Relaxed crystal structures

Ni5O8 (R-3m), relaxed in HSE06:
{"group": "R-3m", "cell": {"a": 5.625, "c": 14.566}, "sites": [["Ni", "3a", 0, 0, 0], ["Ni", "3b", 0, 0, 0.5], ["Ni", "9d", 0.5, 0, 0.5], ["O", "6c", 0, 0, 0.2307], ["O", "18h", 0.1528, 0.8472, 0.0985]]}

NiSO4 (Cmcm), relaxed in HSE06:
{"group": "Cmcm", "cell": {"a": 5.158, "b": 7.897, "c": 6.389}, "sites": [["Ni", "4a", 0, 0, 0], ["S", "4c", 0, 0.3492, 0.25], ["O", "8f", 0, 0.2491, 0.0598], ["O", "8g", 0.2349, 0.461, 0.25]]}

NiVO4 (Cmcm), relaxed in HSE06:
{"group": "Cmcm", "cell": {"a": 5.471, "b": 8.041, "c": 6.045}, "sites": [["Ni", "4a", 0, 0, 0], ["V", "4c", 0, 0.3496, 0.25], ["O", "8f", 0, 0.2243, 0.0328], ["O", "8g", 0.2617, 0.4754, 0.25]]}

NiVO4 (C2/c), relaxed in HSE06:
{"group": "C2/c", "cell": {"a": 5.491, "b": 8.094, "c": 6.059, "beta": 94.46}, "sites": [["Ni", "4a", 0, 0, 0], ["V", "4e", 0, 0.3503, 0.25], ["O", "8f", 0.0028, 0.228, 0.0337], ["O", "8f", 0.2643, 0.4761, 0.2633]]}

NiGeO2 (Pnma), relaxed in HSE06:
{"group": "Pnma", "cell": {"a": 4.991, "b": 2.937, "c": 16.039}, "sites": [["Ni", "4c", 0.6347, 0.75, 0.2335], ["Ge", "4c", 0.1419, 0.25, 0.1012], ["O", "4c", 0.3626, 0.25, 0.2007], ["O", "4c", -0.0585, 0.75, 0.1496]]}
